Relaxed point defects in V12Al3C8 (P63/mcm)

Each is one defect in a periodic cell, named by the atoms that it adds and removes. Nearby atoms may have rearranged, and its site needn't be the most stable one. Unless it was free, the lattice is the bulk crystal's, which may come from another functional.

Se in place of one C atom (Al18C47SeV72), relaxed in r2SCAN:
138
Lattice="-7.552 -4.3601 0 7.552 -4.3601 0 0 0 22.5972" pbc="T T T"
Se 0 -5.813 0
C -5.025 -2.912 0
C 0 -2.895 0
C 5.025 -2.912 0
C -2.517 -1.453 0.008
V -3.415 -5.91 1.24
V -5.761 -4.363 1.24
V 1.624 -2.807 1.24
V 4.292 -4.365 1.25
V -3.401 -2.821 1.25
V -0.891 -1.534 1.25
V -0.978 -7.296 1.414
V 1.773 -5.919 1.414
V -0.795 -4.225 1.414
C -4.193 -4.366 2.427
C 3.35 -2.906 2.427
C 0.843 -1.448 2.427
C 0.841 -7.285 2.474
C -1.695 -5.806 2.474
C 3.403 -5.82 2.492
C 5.845 -4.397 2.492
C 0.854 -4.349 2.474
C -1.696 -2.863 2.492
V -2.532 -4.36 3.503
V 2.525 -4.347 3.503
V 2.517 -1.453 3.544
V 0.008 -0.013 3.503
V 0 -5.813 3.584
V -5.03 -2.932 3.582
V 0.02 -2.891 3.582
V 5.011 -2.898 3.582
V -2.517 -1.453 3.585
Al -0.83 -7.29 5.683
Al -3.354 -5.787 5.683
Al 1.693 -5.794 5.683
Al -5.898 -4.372 5.683
Al -0.864 -4.357 5.683
Al 4.168 -4.355 5.691
Al -3.347 -2.933 5.691
Al 1.7 -2.922 5.683
Al -0.821 -1.432 5.691
V -2.518 -7.265 7.785
V 0 -5.813 7.782
V -5.035 -2.908 7.785
V 0.002 -2.907 7.785
V -2.517 -1.453 7.786
V 2.517 -1.453 7.788
V -2.518 -4.36 7.868
V 2.518 -4.36 7.868
V 0 0 7.868
C 0.839 -7.267 8.902
C -1.678 -5.813 8.902
C 3.356 -5.813 8.902
C -4.195 -4.36 8.904
C 0.84 -4.36 8.902
C 5.874 -4.36 8.902
C -1.678 -2.907 8.902
C 3.356 -2.907 8.904
C 0.839 -1.453 8.904
V -0.893 -7.173 10.073
V -3.41 -5.906 10.074
V 1.624 -5.907 10.073
V -5.766 -4.36 10.074
V -0.731 -4.36 10.073
V 4.303 -4.36 10.073
V -3.41 -2.814 10.073
V 1.625 -2.814 10.074
V -0.893 -1.547 10.073
C 0 -5.813 11.299
C -5.035 -2.907 11.299
C 0 -2.907 11.299
C 5.035 -2.907 11.299
C -2.517 -1.453 11.298
C 2.517 -1.453 11.299
V 0.893 -7.173 12.524
V -1.624 -5.907 12.524
V 3.41 -5.906 12.523
V -4.303 -4.36 12.524
V 0.731 -4.36 12.524
V 5.766 -4.36 12.523
V -1.625 -2.814 12.523
V 3.41 -2.814 12.524
V 0.893 -1.547 12.524
C -0.839 -7.267 13.695
C -3.356 -5.813 13.695
C 1.678 -5.813 13.695
C -5.874 -4.36 13.695
C -0.84 -4.36 13.695
C 4.195 -4.36 13.693
C -3.356 -2.907 13.693
C 1.678 -2.907 13.695
C -0.839 -1.453 13.693
V -2.518 -4.36 14.729
V 2.518 -4.36 14.729
V 0 0 14.729
V 2.518 -7.265 14.812
V 0 -5.813 14.815
V -0.002 -2.907 14.812
V 5.035 -2.908 14.812
V -2.517 -1.453 14.809
V 2.517 -1.453 14.812
Al 0.83 -7.29 16.914
Al -1.693 -5.794 16.914
Al 3.354 -5.787 16.915
Al -4.168 -4.355 16.907
Al 0.864 -4.357 16.914
Al 5.898 -4.372 16.915
Al -1.7 -2.922 16.915
Al 3.347 -2.933 16.907
Al 0.821 -1.432 16.907
V 0 -5.813 19.013
V -5.011 -2.898 19.015
V -0.02 -2.891 19.015
V 5.03 -2.932 19.015
V 2.517 -1.453 19.012
V 2.532 -4.36 19.094
V -2.525 -4.347 19.094
V -2.517 -1.453 19.053
V -0.008 -0.013 19.094
C -0.841 -7.285 20.123
C -3.403 -5.82 20.105
C 1.695 -5.806 20.123
C -5.845 -4.397 20.105
C -0.854 -4.349 20.123
C 1.696 -2.863 20.105
C 4.193 -4.366 20.17
C -3.35 -2.906 20.17
C -0.843 -1.448 20.17
V 0.978 -7.296 21.183
V -1.773 -5.919 21.183
V 0.795 -4.225 21.183
V -4.292 -4.365 21.347
V 3.401 -2.821 21.347
V 0.891 -1.534 21.347
V 3.415 -5.91 21.357
V 5.761 -4.363 21.357
V -1.624 -2.807 21.357
C 2.517 -1.453 22.589

F in place of one C atom (Al18C47FV72), relaxed in r2SCAN:
138
Lattice="-7.552 -4.3601 0 7.552 -4.3601 0 0 0 22.5972" pbc="T T T"
C -2.484 -7.248 0
C 2.484 -7.248 0
F 0 -5.813 0
C 0 -2.945 0
C -2.517 -1.453 0.002
C 2.517 -1.453 -0.002
V -3.396 -5.895 1.219
V -5.784 -4.354 1.219
V 4.291 -4.352 1.218
V -3.411 -2.828 1.218
V 1.627 -2.832 1.219
V -0.88 -1.54 1.218
V -0.936 -7.298 1.332
V 1.753 -5.882 1.332
V -0.817 -4.261 1.332
C 0.835 -7.266 2.406
C -1.676 -5.81 2.406
C 3.369 -5.816 2.429
C -4.198 -4.363 2.407
C 0.841 -4.364 2.406
C 5.865 -4.369 2.429
C -1.682 -2.895 2.429
C 3.356 -2.903 2.407
C 0.843 -1.455 2.407
V -2.523 -7.257 3.534
V 0 -5.813 3.514
V -2.529 -4.367 3.468
V 2.517 -4.347 3.468
V -5.04 -2.917 3.534
V 0.012 -2.907 3.534
V -2.517 -1.453 3.515
V 2.517 -1.453 3.518
V 0.012 -0.006 3.468
Al -0.826 -7.283 5.654
Al -3.351 -5.791 5.658
Al 1.686 -5.794 5.654
Al -5.896 -4.367 5.658
Al -0.859 -4.363 5.654
Al 4.175 -4.361 5.658
Al -3.345 -2.924 5.658
Al 1.695 -2.922 5.658
Al -0.829 -1.435 5.658
V 0 -5.813 7.772
V -5.035 -2.907 7.773
V 0 -2.907 7.773
V 5.035 -2.906 7.773
V -2.517 -1.453 7.776
V 2.517 -1.453 7.775
V -2.517 -4.359 7.855
V 2.518 -4.361 7.855
V -0.001 0 7.855
C 0.839 -7.268 8.893
C -1.679 -5.813 8.893
C 3.356 -5.813 8.894
C -4.195 -4.36 8.894
C 0.84 -4.36 8.893
C 5.875 -4.36 8.894
C -1.678 -2.908 8.894
C 3.356 -2.908 8.894
C 0.838 -1.453 8.894
V -0.894 -7.172 10.068
V -3.411 -5.908 10.068
V 1.623 -5.908 10.068
V -5.765 -4.36 10.068
V -0.73 -4.36 10.068
V 4.305 -4.36 10.068
V -3.411 -2.812 10.068
V 1.624 -2.813 10.068
V -0.893 -1.548 10.068
C 0 -5.813 11.299
C -5.035 -2.907 11.299
C 0 -2.907 11.299
C 5.035 -2.907 11.299
C -2.517 -1.453 11.299
C 2.517 -1.453 11.298
V 0.894 -7.172 12.53
V -1.623 -5.908 12.53
V 3.411 -5.908 12.529
V -4.305 -4.36 12.529
V 0.73 -4.36 12.53
V 5.765 -4.36 12.529
V -1.624 -2.813 12.529
V 3.411 -2.812 12.529
V 0.893 -1.548 12.529
C -0.839 -7.268 13.704
C -3.356 -5.813 13.703
C 1.679 -5.813 13.704
C -5.875 -4.36 13.703
C -0.84 -4.36 13.704
C 4.195 -4.36 13.703
C -3.356 -2.908 13.703
C 1.678 -2.908 13.703
C -0.838 -1.453 13.703
V -2.518 -4.361 14.743
V 2.517 -4.359 14.743
V 0.001 0 14.743
V 0 -5.813 14.825
V -5.035 -2.906 14.825
V 0 -2.907 14.825
V 5.035 -2.907 14.825
V -2.517 -1.453 14.822
V 2.517 -1.453 14.821
Al 0.826 -7.283 16.944
Al -1.686 -5.794 16.944
Al 3.351 -5.791 16.939
Al -4.175 -4.361 16.939
Al 0.859 -4.363 16.944
Al 5.896 -4.367 16.939
Al -1.695 -2.922 16.939
Al 3.345 -2.924 16.939
Al 0.829 -1.435 16.939
V 2.523 -7.257 19.063
V 0 -5.813 19.083
V 2.529 -4.367 19.129
V -2.517 -4.347 19.129
V -0.012 -2.907 19.063
V 5.04 -2.917 19.063
V -2.517 -1.453 19.079
V 2.517 -1.453 19.083
V -0.012 -0.006 19.129
C -0.835 -7.266 20.191
C -3.369 -5.816 20.168
C 1.676 -5.81 20.191
C -5.865 -4.369 20.168
C -0.841 -4.364 20.191
C 4.198 -4.363 20.191
C -3.356 -2.903 20.191
C 1.682 -2.895 20.168
C -0.843 -1.455 20.191
V 0.936 -7.298 21.265
V -1.753 -5.882 21.265
V 0.817 -4.261 21.265
V 3.396 -5.895 21.378
V -4.291 -4.352 21.379
V 5.784 -4.354 21.378
V -1.627 -2.832 21.378
V 3.411 -2.828 21.379
V 0.88 -1.54 21.379
